Relaxed structures: Fm-3m Ca(100) on I-42d MgGeP2(001)

2 cells of Ca(100) on 1 of MgGeP2(001), with [010] along [100]; the film is strained by +3.4% and +3.4% in the plane and −6.4% along its normal. The learned potential PET-MAD placed the film on the substrate, for up to three pairs of terminations. DFT then relaxed up to 6 Å on each side of the interface, with the rest of the substrate held and the rest of the film rigid, and the same atoms of each slab alone.

The interface (Ca10Ge7Mg7P14), relaxed in r2SCAN+rVV10:
38
Lattice="5.7457 0 0 0 5.7457 0 0 0 43.2" pbc="T T F"
P 1.785 5.027 6.765
Mg 2.581 3.058 8.056
Ge 0.434 5.415 8.408
P 4.481 4.212 9.444
P 1.267 1.479 9.548
Mg 2.942 0.008 10.792
Ge 5.731 2.866 10.906
P 4.308 1.596 12.206
P 1.465 4.161 12.157
Mg 0 0 13.506
Ge 2.873 2.873 13.506
P 1.61 1.436 14.83
P 4.136 4.309 14.83
Ge 2.873 0 16.153
Mg 0 2.873 16.153
P 4.309 1.263 17.477
P 1.436 4.483 17.477
Ge 0 0 18.8
Mg 2.873 2.873 18.8
P 1.267 1.441 20.081
P 4.474 4.346 20.168
Ge 0.009 2.841 21.413
Mg 2.821 0.047 21.475
P 1.434 4.124 22.75
P 4.185 1.782 22.799
Mg 5.417 5.565 23.67
Ge 3.163 3.358 24.212
Ca 0.277 3.015 25.448
Ca 3.07 0.395 25.808
P 0.243 0.186 26.056
Ca 0.208 0.425 28.759
Ca 3.088 3.31 28.804
Ca 3.085 0.456 31.436
Ca 0.212 3.329 31.436
Ca 0.214 0.452 34.035
Ca 3.087 3.325 34.035
Ca 3.091 0.451 36.599
Ca 0.218 3.323 36.599

The strained slab of Fm-3m Ca(100) alone (Ca10), relaxed in r2SCAN+rVV10:
10
Lattice="5.7457 0 0 0 5.7457 0 0 0 24" pbc="T T F"
Ca 3.091 0.643 6.843
Ca 0.218 3.515 6.843
Ca 0.212 0.649 9.396
Ca 3.086 3.521 9.396
Ca 3.083 0.652 11.994
Ca 0.21 3.525 11.994
Ca 0.212 0.648 14.593
Ca 3.085 3.521 14.593
Ca 3.089 0.646 17.157
Ca 0.216 3.519 17.157
